Relaxed structures from a DFT study of these cases:
- a Si vacancy with added H near the interface of HfO2/SiO2 on Si0.75Ge0.25(001) strained to Si
- a Si vacancy near the interface of HfO2/SiO2 on Si0.75Ge0.25(001) strained to Si

They can include metastable forms and reference structures, such as a clean host or a free molecule. Learned potentials proposed many of the starting structures, and made any amorphous part.

A periodic cell (Ge22H4Hf33O130Si99, charge -3, net moment 1 μB), relaxed in r2SCAN:
288
Lattice="10.8885 0 0 0 10.8885 0 1.0626 -0.3853 38.1647" pbc="T T T"
O 2.844 2.762 0.068
O 8.309 8.13 0.116
Si 4.049 3.86 0.241
Si 9.472 9.269 0.216
Si 1.597 1.747 0.346
Si 1.998 7.058 0.307
Si 4.068 9.387 0.299
Si 7.202 6.98 0.42
Si 7.496 1.795 0.499
Si 9.137 3.567 0.5
Si 0.24 8.136 1.512
Si 8.505 0.048 1.65
Ge 2.826 0.054 1.561
Si 5.673 2.764 1.622
Ge 5.587 8.181 1.649
Ge 8.3 5.387 1.749
Si 3.065 5.503 1.651
Ge 0.065 2.753 1.778
Si 4.291 1.373 2.963
Ge 1.556 4.208 3.017
Si 9.805 6.791 2.981
Si 1.513 9.519 2.987
Ge 7.015 9.614 2.994
Si 6.914 4.081 3.148
Si 4.332 6.8 3.126
Si 9.759 1.292 3.188
Si 5.609 0.041 4.403
Ge 2.922 2.73 4.384
Si 2.906 8.195 4.385
Ge 8.397 8.157 4.371
Si 8.342 2.709 4.452
Si 0.199 5.507 4.454
Si 5.646 5.461 4.526
Si 0.25 10.842 4.486
Si 1.571 1.364 5.832
Si 6.972 1.368 5.787
Si 4.257 4.097 5.806
Si 9.737 4.099 5.805
Si 7.033 6.819 5.837
Si 1.562 6.853 5.781
Si 4.269 9.539 5.791
Si 9.732 9.525 5.797
Si 2.962 0.049 7.192
Ge 8.352 -0.002 7.177
Ge 5.607 2.724 7.182
Si 11.074 2.718 7.199
Ge 2.902 5.473 7.186
Si 8.4 5.471 7.194
Si 5.652 8.183 7.179
Ge 11.064 8.154 7.196
Si 4.348 1.3 8.619
Si 9.651 1.437 8.591
Si 1.549 4.091 8.578
Ge 7.063 4.071 8.581
Si 4.309 6.811 8.574
Si 9.716 6.809 8.625
Ge 1.553 9.577 8.578
Si 6.936 9.565 8.581
Si 10.988 0.04 9.921
Si 2.991 2.75 9.898
Si 5.658 5.435 9.945
Si 8.322 8.219 9.941
Si 5.908 0.209 10.033
Si 11.067 5.421 9.975
Ge 2.982 8.201 9.996
Ge 8.052 2.447 10.145
Si 1.556 1.394 11.143
Si 9.6 4.029 11.167
Si 4.476 9.65 11.187
Si 1.553 6.799 11.301
Si 6.984 6.828 11.299
Si 4.472 3.947 11.359
Si 9.524 9.7 11.365
Ge 3.007 0.096 12.476
Ge 11.01 2.675 12.5
Ge 8.358 5.442 12.66
Si 3.034 5.454 12.665
Ge 5.672 8.229 12.721
Si 11.021 8.238 12.652
Si 8.026 0.259 12.819
Si 6 2.435 12.76
Ge 1.554 4.058 13.841
Si 1.647 9.59 13.819
Si 9.731 1.335 14.044
Si 4.355 1.303 14.065
Si 9.737 6.849 14.058
Si 4.243 6.883 14.136
Si 7.027 4.061 14.152
Ge 7.01 9.558 14.361
Si 0.548 0.177 15.239
Si 2.657 2.491 15.177
Si 10.959 5.239 15.22
Si 8.778 3.011 15.341
Si 3.218 8.712 15.312
Si 5.855 5.734 15.406
Si 4.992 10.357 15.426
Si 8.239 7.832 15.61
O 1.59 1.359 15.708
O 9.884 4.134 15.864
O 7.059 6.737 15.884
H 0.849 5.865 16.314
O 3.059 3.302 16.54
O 8.219 2.222 16.677
O 11.178 10.243 16.658
O 5.141 5.367 16.84
O 2.419 8.581 16.788
H 5.181 -0.127 16.854
O 8.869 8.062 17.132
Si 1.251 9.349 17.624
Si 2.599 3.377 18.079
O 6.486 3.528 18.102
Si 7.883 2.71 18.17
O 1.08 3.978 18.234
O 10.042 5.915 18.178
Si 5.322 4.64 18.253
Si 9.77 7.503 18.357
O 11.188 8.277 18.384
O 2.684 1.898 18.706
O 9.239 3.467 18.692
O 3.832 4.207 18.767
Si 10.516 4.491 18.805
O 1.963 10.255 18.772
O 7.495 1.473 19.119
O 5.932 5.583 19.432
Si 2.066 0.739 19.619
O 9.003 7.737 19.804
O 0.568 1.253 20.015
O 6.679 10.047 20.131
Si 7.556 0.515 20.402
O 10.743 4.731 20.383
O 9.149 0.207 20.6
Si 6.38 5.173 20.937
O 2.938 0.543 20.965
Si 10.41 1.003 21.194
O 7.82 4.502 21.201
Si 9.185 7.968 21.399
Hf 5.993 8.777 21.458
O 5.278 4.137 21.566
O 6.386 6.632 21.664
O 7.102 1.18 21.795
O 3.233 5.725 21.813
O 10.345 8.928 21.803
O 10.037 2.384 22.035
Hf 9.701 4.433 21.963
O 4.141 8.192 21.965
O 9.307 6.545 22.231
O 7.843 8.543 22.22
O 2.838 3.117 22.268
Si 3.881 4.333 22.323
O 1.555 7.687 22.302
O 11.095 0.264 22.468
Si 3.02 7.164 22.507
O 5.387 10.245 22.715
Hf 3.147 1.007 22.866
O 11.269 4.781 23.278
Hf 0.714 9.221 23.293
O 2.618 9.947 23.437
Hf 7.569 6.608 23.496
Hf 6.587 0.814 23.683
O 4.875 1.897 23.667
O 1.621 1.785 23.878
O 3.843 4.542 23.988
O 6.451 4.974 23.971
Hf 10.45 1.517 24.101
O 8.846 4.838 24.098
O 8.425 1.958 24.16
O 3.359 7.173 24.171
O 5.873 7.589 24.189
Hf 1.831 3.81 24.302
Hf 4.45 9.184 24.306
O 11.46 7.822 24.819
Hf 10.42 6.017 24.864
O 8.74 7.434 24.919
O 10.674 10.591 24.885
O 6.283 10.104 25.009
Hf 5.025 5.899 25.137
Hf 7.489 3.577 25.165
O 3.796 0.265 25.265
O 11.005 3.032 25.395
O 6.535 1.677 25.639
O 1.38 5.462 25.569
Hf 4.502 2.215 25.813
O 2.686 3.026 26.035
O 5.57 3.997 26.103
Hf 2.132 7.288 26.181
O 3.685 8.689 26.157
O 6.712 6.252 26.45
O 3.741 5.985 26.66
O 9.833 5.969 26.745
O 8.613 9.758 26.684
Hf 8.331 7.615 26.93
Hf 10.519 10.388 26.945
Hf 6.672 10.603 26.93
O 1.53 0.751 27.059
O 7.993 3.736 27.05
O 1.305 9.101 27.051
Hf 3.124 10.418 27.101
O 9.966 1.429 27.192
Hf 0.964 2.665 27.307
O 4.648 1.13 27.534
O 6.675 8.69 27.746
Hf 6.531 4.947 28.04
O 1.92 6.858 28.229
O 10.009 7.924 28.159
O 7.249 1.136 28.315
O 10.395 3.88 28.354
Hf 8.87 2.459 28.508
O 2.256 3.757 28.481
O 4.909 3.783 28.685
Hf 3.405 5.446 28.658
O 8.062 6.142 28.7
Hf 9.993 5.83 28.875
O 5.22 6.434 28.983
O 10.621 10.315 29.035
Hf 0.845 8.499 29.142
O 2.772 9.692 29.081
Hf 5.588 1.928 29.311
O 0.921 1.853 29.533
O 7.304 3.459 29.543
Hf 5.772 8.358 29.503
O 5.418 10.503 29.762
O 3.747 1.521 30.085
O 11.062 6.924 30.278
O 9.26 1.853 30.414
Hf 2.352 2.958 30.364
O 2.879 5.112 30.541
O 7.358 8.183 30.535
Hf 10.892 0.472 30.74
Hf 3.64 10.376 30.692
O 9.542 4.638 30.898
O 4.442 8.5 31.074
O 0.883 9.349 31.062
O 5.85 2.526 31.393
Hf 7.922 3.235 31.528
O 1.947 0.84 31.765
O 1.055 3.673 31.828
Si 10.572 4.484 32.121
Si 7.693 8.398 32.095
O 3.498 3.382 32.237
O 7.082 4.93 32.225
Hf 11.145 7.854 32.299
O 9.874 0.097 32.444
O 2.389 7.209 32.41
O 9.155 7.84 32.367
O 7.452 9.95 32.458
Hf 2.503 5.179 32.614
Si 4.834 2.604 32.666
O 7.796 1.704 32.778
O 11.226 5.799 32.785
O 6.496 7.587 32.935
O 3.215 9.833 32.876
O 4.263 1.115 33.033
Si 8.396 0.245 33.072
O 4.724 5.934 33.089
Hf 4.054 7.944 33.108
Si 2.748 0.471 33.151
O 9.754 3.572 33.224
Si 6.373 5.929 33.244
O 5.437 3.316 34.008
O 11.182 8.711 34.092
O 1.923 0.777 34.468
O 2.438 5.186 34.577
O 8.242 0.055 34.695
O 7.179 5.819 34.66
Si 9.971 3.421 34.884
O 3.414 7.596 34.971
O 11.501 2.875 35.215
O 8.777 2.491 35.412
O 9.628 4.9 35.424
O 9.251 7.452 35.394
O 3.48 2.54 35.477
Si 5.107 2.794 35.537
Si 10.748 8.126 35.526
Si 1.951 1.954 35.595
Si 8.478 6.046 35.625
Si 2.438 6.436 35.602
Si 7.793 1.225 35.716
O 6.181 1.555 35.661
O 11.814 6.96 35.871
O 5.443 3.782 36.788
O 10.808 9.196 36.774
O 1.857 1.259 37.05
O 2.842 5.86 37.068
O 7.861 5.973 37.121
O 8.118 0.755 37.212
H 10.688 3.609 37.339
H 5.78 9.573 37.252
O 4.018 7.905 37.972

A periodic cell (Ge22H4Hf33O130Si99, charge -2), relaxed in r2SCAN:
288
Lattice="10.8885 0 0 0 10.8885 0 1.0626 -0.3853 38.1647" pbc="T T T"
O 2.85 2.754 0.035
O 8.32 8.122 0.087
Si 4.054 3.851 0.234
Si 9.479 9.264 0.214
Si 1.604 1.741 0.336
Si 2.004 7.054 0.31
Si 4.073 9.379 0.289
Si 7.212 6.976 0.413
Si 7.504 1.792 0.498
Si 9.143 3.562 0.491
Si 0.247 8.133 1.511
Ge 2.833 0.047 1.552
Si 8.511 0.042 1.645
Si 5.678 2.759 1.617
Si 3.073 5.495 1.646
Ge 5.595 8.177 1.639
Ge 8.309 5.384 1.741
Ge 0.074 2.75 1.767
Si 4.297 1.367 2.958
Ge 1.564 4.202 3.013
Si 9.811 6.785 2.978
Si 1.522 9.517 2.984
Ge 7.022 9.607 2.99
Si 6.922 4.077 3.141
Si 4.342 6.795 3.119
Si 9.769 1.288 3.18
Si 5.617 0.037 4.398
Ge 2.93 2.725 4.381
Si 8.351 2.705 4.445
Si 0.208 5.503 4.45
Si 2.916 8.19 4.38
Ge 8.406 8.152 4.369
Si 5.656 5.458 4.522
Si 0.259 10.84 4.482
Si 1.58 1.36 5.83
Si 6.981 1.365 5.781
Si 4.266 4.094 5.802
Si 9.745 4.095 5.801
Si 1.571 6.849 5.777
Si 7.042 6.815 5.836
Si 4.278 9.535 5.787
Si 9.741 9.521 5.793
Si 2.972 0.044 7.189
Ge 8.362 -0.004 7.172
Ge 5.618 2.722 7.177
Si 11.083 2.717 7.197
Ge 2.911 5.47 7.184
Si 8.41 5.468 7.191
Si 5.662 8.181 7.177
Ge 11.074 8.151 7.194
Si 4.356 1.301 8.614
Si 9.662 1.432 8.588
Si 1.558 4.089 8.577
Ge 7.073 4.068 8.579
Si 4.319 6.809 8.571
Si 9.726 6.806 8.624
Ge 1.564 9.574 8.577
Si 6.949 9.563 8.579
Si 11 0.039 9.92
Si 3.001 2.748 9.897
Si 5.669 5.434 9.943
Si 8.334 8.219 9.941
Si 5.913 0.208 10.026
Si 11.078 5.419 9.975
Ge 2.995 8.199 9.994
Ge 8.063 2.444 10.139
Si 1.569 1.391 11.145
Si 9.613 4.024 11.171
Si 4.485 9.649 11.191
Si 1.566 6.798 11.303
Si 6.995 6.828 11.297
Si 4.484 3.945 11.358
Si 9.537 9.7 11.366
Ge 3.016 0.093 12.483
Ge 11.028 2.674 12.505
Ge 8.37 5.442 12.657
Si 3.05 5.454 12.667
Ge 5.685 8.229 12.722
Si 11.036 8.239 12.655
Si 8.044 0.262 12.825
Si 6.017 2.429 12.756
Ge 1.573 4.058 13.848
Si 1.659 9.588 13.833
Si 4.372 1.301 14.064
Si 9.75 1.336 14.053
Si 7.041 4.06 14.148
Si 9.751 6.847 14.055
Si 4.256 6.886 14.14
Ge 7.023 9.559 14.361
Si 2.679 2.488 15.181
Si 10.976 5.242 15.221
Si 0.566 0.181 15.253
Si 8.798 3.022 15.337
Si 3.235 8.715 15.323
Si 5.872 5.737 15.402
Si 5.009 10.359 15.43
Si 8.252 7.832 15.602
O 1.611 1.361 15.721
O 9.902 4.14 15.878
O 7.077 6.735 15.894
H 0.863 5.873 16.317
O 3.091 3.285 16.555
O 8.235 2.237 16.679
O 11.202 10.259 16.685
O 5.156 5.37 16.842
O 2.444 8.593 16.811
H 5.197 -0.122 16.858
O 8.888 8.066 17.129
Si 1.273 9.357 17.641
Si 2.624 3.372 18.086
O 6.507 3.542 18.128
Si 7.903 2.723 18.166
O 1.102 3.972 18.241
O 10.061 5.918 18.185
Si 5.335 4.648 18.252
Si 9.789 7.508 18.346
O 11.203 8.285 18.402
O 2.707 1.903 18.745
O 9.257 3.47 18.713
O 3.85 4.211 18.78
Si 10.539 4.493 18.794
O 1.98 10.251 18.811
O 7.515 1.481 19.115
O 5.94 5.594 19.441
Si 2.08 0.741 19.643
O 9.008 7.73 19.801
O 0.577 1.258 20.03
O 6.688 10.063 20.139
Si 7.557 0.538 20.4
O 10.77 4.738 20.382
O 9.143 0.226 20.636
Si 6.39 5.18 20.937
O 2.931 0.557 21.014
Si 10.416 1.016 21.202
O 7.837 4.534 21.234
Si 9.202 7.975 21.385
Hf 6.013 8.778 21.441
O 5.294 4.144 21.583
O 6.382 6.642 21.671
O 7.081 1.209 21.789
O 3.257 5.745 21.818
O 10.357 8.943 21.782
Hf 9.734 4.453 21.952
O 10.051 2.4 22.053
O 4.162 8.217 22.054
O 9.337 6.565 22.247
O 7.854 8.546 22.215
O 2.855 3.13 22.311
Si 3.897 4.349 22.333
O 1.56 7.687 22.306
O 11.09 0.274 22.484
Si 3.022 7.17 22.525
O 5.419 10.248 22.719
Hf 3.147 1.018 22.912
O 11.295 4.795 23.3
Hf 0.707 9.225 23.283
O 2.604 9.943 23.442
Hf 7.585 6.607 23.478
Hf 6.589 0.832 23.669
O 4.906 1.929 23.72
O 1.607 1.803 23.892
O 3.85 4.577 23.996
O 6.473 4.98 23.976
Hf 10.449 1.53 24.097
O 8.864 4.846 24.111
O 8.421 1.962 24.156
O 3.35 7.185 24.202
O 5.886 7.586 24.207
Hf 1.855 3.814 24.321
Hf 4.455 9.173 24.27
O 11.469 7.816 24.816
Hf 10.433 6.019 24.875
O 8.73 7.434 24.937
O 10.645 10.592 24.883
O 6.232 10.128 25.038
Hf 5.045 5.899 25.138
O 3.729 0.314 25.219
Hf 7.512 3.586 25.162
O 11.008 3.052 25.41
O 1.383 5.465 25.615
O 6.585 1.653 25.686
Hf 4.544 2.174 25.855
O 2.724 2.998 26.053
O 5.594 3.989 26.09
Hf 2.163 7.299 26.161
O 3.723 8.751 26.179
O 6.705 6.254 26.479
O 3.763 6.001 26.66
O 8.613 9.754 26.671
O 9.798 5.982 26.755
Hf 6.826 -0.257 26.899
Hf 8.305 7.568 26.93
Hf 10.532 10.404 26.938
O 1.467 0.757 27
O 1.29 9.104 27.021
O 8.004 3.739 27.055
Hf 3.034 10.454 27.055
O 9.934 1.434 27.188
Hf 0.949 2.696 27.307
O 4.704 0.881 27.503
O 6.499 8.807 27.706
Hf 6.518 4.897 28.043
O 1.955 6.889 28.222
O 9.98 7.93 28.169
O 7.275 1.12 28.336
O 10.399 3.898 28.347
Hf 8.886 2.48 28.529
O 2.246 3.777 28.469
O 4.909 3.667 28.621
Hf 3.39 5.454 28.648
O 8.032 6.154 28.697
Hf 9.965 5.838 28.9
O 5.232 6.379 28.996
O 2.78 9.706 29.023
O 10.628 10.318 29.022
Hf 0.84 8.494 29.131
Hf 5.604 1.866 29.353
O 0.931 1.852 29.494
Hf 5.768 8.318 29.537
O 7.308 3.453 29.552
O 5.421 10.479 29.815
O 3.732 1.495 30.037
O 11.077 6.917 30.258
O 9.288 1.865 30.419
Hf 2.362 2.956 30.351
O 2.907 5.097 30.53
O 7.384 8.185 30.512
Hf 10.907 0.473 30.735
Hf 3.617 10.352 30.675
O 9.545 4.652 30.878
O 4.409 8.459 31.036
O 0.916 9.342 31.038
O 5.851 2.495 31.383
Hf 7.934 3.23 31.548
O 1.951 0.838 31.744
O 1.055 3.668 31.799
Si 10.577 4.485 32.103
Si 7.714 8.382 32.083
O 3.503 3.362 32.217
O 7.073 4.916 32.211
O 9.175 7.818 32.337
Hf 11.168 7.853 32.306
O 9.883 0.078 32.42
O 2.395 7.195 32.406
O 7.47 9.93 32.45
Hf 2.515 5.165 32.618
Si 4.835 2.585 32.665
O 7.803 1.68 32.757
O 11.237 5.794 32.767
O 3.21 9.819 32.844
O 6.502 7.572 32.897
O 4.265 1.092 33.008
Si 8.409 0.226 33.069
Si 2.749 0.459 33.139
O 4.725 5.926 33.081
Hf 4.053 7.932 33.119
O 9.746 3.569 33.192
Si 6.376 5.918 33.237
O 5.443 3.302 33.993
O 11.183 8.714 34.081
O 1.921 0.764 34.449
O 2.447 5.178 34.569
O 7.184 5.819 34.644
O 8.257 0.045 34.686
Si 9.973 3.415 34.868
O 3.413 7.585 34.959
O 11.505 2.866 35.176
O 3.483 2.526 35.442
O 8.774 2.485 35.377
O 9.633 4.899 35.389
O 9.252 7.451 35.367
Si 5.112 2.78 35.532
Si 10.747 8.125 35.522
O 6.186 1.539 35.636
Si 1.953 1.944 35.582
Si 8.485 6.044 35.617
Si 2.435 6.424 35.606
Si 7.799 1.216 35.71
O 11.811 6.95 35.837
O 5.45 3.772 36.772
O 10.819 9.191 36.763
O 1.86 1.255 37.033
O 2.836 5.855 37.065
O 7.872 5.965 37.107
O 8.13 0.756 37.201
H 5.781 9.563 37.237
H 10.679 3.592 37.318
O 4.025 7.893 37.954

A periodic cell (Ge22H4Hf33O130Si99, charge -1, net moment 1 μB), relaxed in r2SCAN:
288
Lattice="10.8885 0 0 0 10.8885 0 1.0626 -0.3853 38.1647" pbc="T T T"
O 2.781 2.767 0.074
O 8.249 8.138 0.12
Si 3.992 3.857 0.242
Si 9.422 9.265 0.217
Si 1.538 1.746 0.338
Si 1.937 7.051 0.313
Si 4.002 9.388 0.305
Si 7.149 6.979 0.411
Si 7.438 1.795 0.511
Si 9.073 3.566 0.51
Si 0.176 8.127 1.522
Ge 2.758 0.054 1.564
Si 5.604 2.764 1.63
Ge 5.524 8.171 1.642
Si 8.448 0.041 1.655
Si 3.004 5.497 1.658
Ge 10.892 2.745 1.775
Ge 8.233 5.389 1.754
Si 4.21 1.377 2.969
Ge 1.484 4.205 3.019
Si 9.733 6.789 2.991
Si 1.445 9.52 2.992
Ge 6.947 9.606 2.992
Si 4.266 6.801 3.128
Si 9.696 1.29 3.192
Si 6.839 4.088 3.153
Si 5.537 0.043 4.39
Ge 2.835 2.725 4.4
Si 8.267 2.708 4.445
Si 2.84 8.197 4.386
Ge 8.322 8.153 4.385
Si 5.57 5.464 4.54
Si 11.011 5.498 4.458
Si 0.177 10.836 4.496
Si 6.9 1.363 5.779
Si 4.18 4.089 5.811
Si 9.642 4.094 5.805
Si 1.491 6.848 5.77
Si 9.659 9.52 5.809
Si 4.202 9.559 5.782
Si 1.472 1.365 5.86
Si 6.955 6.822 5.862
Si 2.885 0.046 7.194
Ge 8.268 0 7.182
Ge 5.542 2.711 7.178
Si 10.942 2.717 7.226
Ge 2.816 5.462 7.176
Si 8.324 5.459 7.214
Ge 10.992 8.14 7.19
Si 5.571 8.214 7.183
Si 4.223 6.83 8.531
Si 4.229 1.356 8.619
Si 1.433 4.091 8.557
Ge 6.923 4.1 8.602
Si 9.647 6.798 8.626
Si 6.926 9.535 8.609
Ge 1.472 9.578 8.56
Si 9.542 1.385 8.653
Si 10.943 0.018 9.936
Si 2.869 2.798 9.891
Si 5.562 5.512 9.932
Ge 2.85 8.142 9.95
Si 5.611 0.019 10.006
Si 10.983 5.409 9.977
Si 8.292 8.182 9.981
Ge 8.08 2.648 10.187
Si 1.508 1.379 11.131
Si 9.585 4.087 11.337
Si 4.205 4.182 11.268
Si 1.462 6.785 11.331
Si 6.948 6.794 11.324
Si 4.285 9.496 11.266
Si 9.605 9.578 11.382
Si 6.578 1.299 11.791
Ge 2.956 0.11 12.488
Ge 11.034 2.665 12.54
Si 2.958 5.566 12.706
Ge 5.665 8.196 12.748
Si 11.016 8.177 12.694
Ge 8.211 5.387 12.786
Si 8.291 0.016 12.902
Si 4.659 1.387 13.674
Si 1.652 9.546 13.822
Ge 1.585 4.059 13.861
Si 9.807 1.362 14.122
Si 6.842 3.903 14.143
Si 9.708 6.795 14.065
Si 4.287 6.876 14.201
Ge 7.06 9.482 14.389
Si 2.902 2.507 15.027
Si 0.687 0.205 15.236
Si 10.951 5.201 15.228
Si 5.054 10.485 15.242
Si 8.702 3.04 15.327
Si 3.306 8.777 15.293
Si 5.924 5.669 15.436
O 1.922 1.268 15.475
Si 8.265 7.782 15.642
O 9.87 4.111 15.862
O 7.066 6.734 15.955
H 0.848 5.865 16.294
O 3.207 3.222 16.474
H 5.202 0.143 16.626
O 8.224 2.207 16.672
O 0.465 10.393 16.723
O 2.558 8.691 16.796
O 5.149 5.366 16.86
O 8.941 8.051 17.13
Si 1.366 9.398 17.652
Si 2.677 3.315 18.002
O 6.557 3.562 18.121
O 1.154 3.931 18.148
Si 7.935 2.716 18.164
O 10.145 5.905 18.176
Si 5.356 4.632 18.26
Si 9.87 7.494 18.335
O 11.278 8.282 18.313
O 2.725 1.837 18.641
O 9.31 3.453 18.672
O 3.875 4.143 18.749
Si 10.606 4.457 18.762
O 2.034 10.21 18.893
O 7.536 1.493 19.129
O 5.93 5.583 19.454
Si 2.133 0.745 19.65
O 9.105 7.731 19.788
O 0.636 1.281 20.033
O 6.736 10.064 20.139
Si 7.604 0.539 20.406
O 10.841 4.68 20.35
O 9.197 0.24 20.612
Si 6.418 5.177 20.942
O 3.004 0.613 21.008
Si 10.464 1.029 21.197
O 7.878 4.543 21.214
Si 9.254 7.978 21.379
Hf 6.049 8.784 21.445
O 5.331 4.139 21.601
O 6.414 6.643 21.666
O 7.136 1.2 21.801
O 3.3 5.754 21.818
O 10.394 8.96 21.785
Hf 9.783 4.462 21.928
O 10.081 2.407 22.051
O 4.196 8.227 22.05
O 9.384 6.565 22.232
O 7.898 8.54 22.196
O 2.88 3.147 22.323
Si 3.931 4.359 22.344
O 1.594 7.696 22.304
O 11.139 0.288 22.478
Si 3.057 7.18 22.523
O 5.463 10.252 22.723
Hf 3.176 1.039 22.921
O 11.325 4.803 23.291
Hf 0.745 9.236 23.284
O 2.642 9.957 23.433
Hf 7.62 6.608 23.467
Hf 6.618 0.841 23.677
O 4.934 1.938 23.724
O 1.634 1.818 23.9
O 3.879 4.589 24.005
O 6.503 4.991 23.981
Hf 10.476 1.543 24.091
O 8.894 4.851 24.1
O 8.448 1.971 24.163
O 3.382 7.197 24.201
O 5.921 7.596 24.198
Hf 1.883 3.829 24.325
Hf 4.486 9.181 24.268
O 11.495 7.825 24.813
Hf 10.457 6.026 24.872
O 8.755 7.438 24.932
O 10.669 10.605 24.878
O 6.251 10.14 25.046
Hf 5.074 5.916 25.141
O 3.747 0.333 25.224
Hf 7.543 3.597 25.165
O 11.026 3.067 25.409
O 1.406 5.476 25.615
O 6.61 1.665 25.693
Hf 4.569 2.19 25.865
O 2.747 3.01 26.057
O 5.621 4.004 26.093
Hf 2.186 7.311 26.162
O 3.743 8.767 26.176
O 6.721 6.271 26.486
O 3.786 6.015 26.663
O 8.634 9.759 26.669
O 9.815 5.989 26.753
Hf 6.855 -0.248 26.905
Hf 8.326 7.574 26.926
Hf 10.553 10.418 26.934
O 1.482 0.77 27.004
O 1.308 9.115 27.021
O 8.022 3.751 27.064
Hf 3.051 10.468 27.054
O 9.947 1.446 27.19
Hf 0.96 2.708 27.304
O 4.715 0.895 27.51
O 6.514 8.823 27.714
Hf 6.529 4.907 28.044
O 1.966 6.896 28.223
O 9.997 7.934 28.171
O 7.285 1.128 28.346
O 10.412 3.907 28.354
Hf 8.898 2.489 28.534
O 2.255 3.782 28.473
O 4.919 3.673 28.616
Hf 3.401 5.46 28.648
O 8.047 6.162 28.698
Hf 9.977 5.847 28.899
O 5.241 6.387 29.003
O 2.792 9.714 29.024
O 10.638 10.325 29.021
Hf 0.852 8.503 29.131
Hf 5.609 1.874 29.357
O 0.93 1.859 29.501
Hf 5.769 8.328 29.539
O 7.31 3.457 29.557
O 5.423 10.49 29.824
O 3.735 1.507 30.046
O 11.084 6.929 30.267
O 9.288 1.872 30.429
Hf 2.359 2.963 30.354
O 2.908 5.108 30.532
O 7.383 8.194 30.518
Hf 10.904 0.48 30.736
Hf 3.619 10.363 30.678
O 9.54 4.659 30.886
O 4.412 8.47 31.047
O 0.918 9.353 31.042
O 5.85 2.503 31.395
Hf 7.931 3.236 31.549
O 1.948 0.849 31.749
O 1.052 3.682 31.806
Si 10.572 4.497 32.109
Si 7.708 8.39 32.089
O 3.497 3.373 32.222
O 7.065 4.92 32.219
O 9.168 7.825 32.348
Hf 11.16 7.864 32.301
O 9.88 0.081 32.428
O 2.387 7.209 32.413
O 7.463 9.938 32.462
Hf 2.509 5.178 32.612
Si 4.828 2.596 32.669
O 7.804 1.691 32.772
O 11.23 5.807 32.775
O 6.496 7.579 32.904
O 3.206 9.831 32.857
O 4.256 1.109 33.031
Si 8.406 0.234 33.075
Si 2.741 0.47 33.143
O 4.713 5.936 33.083
Hf 4.045 7.944 33.119
O 9.741 3.582 33.204
Si 6.363 5.926 33.235
O 5.421 3.317 34.007
O 11.168 8.718 34.09
O 1.903 0.774 34.451
O 2.43 5.181 34.571
O 8.247 0.055 34.697
O 7.162 5.821 34.651
Si 9.954 3.425 34.872
O 3.402 7.588 34.971
O 11.482 2.877 35.2
O 8.758 2.495 35.397
O 9.612 4.904 35.41
O 9.23 7.455 35.388
O 3.459 2.526 35.47
Si 5.085 2.786 35.535
Si 10.727 8.127 35.523
O 6.165 1.552 35.648
Si 1.926 1.949 35.583
Si 8.46 6.047 35.617
Si 2.418 6.429 35.6
Si 7.778 1.227 35.709
O 11.796 6.961 35.857
O 5.407 3.769 36.794
O 10.778 9.187 36.78
O 1.815 1.256 37.038
O 2.804 5.853 37.071
O 7.835 5.966 37.11
O 8.088 0.767 37.213
H 10.617 3.601 37.343
H 5.712 9.577 37.259
O 3.946 7.909 37.986
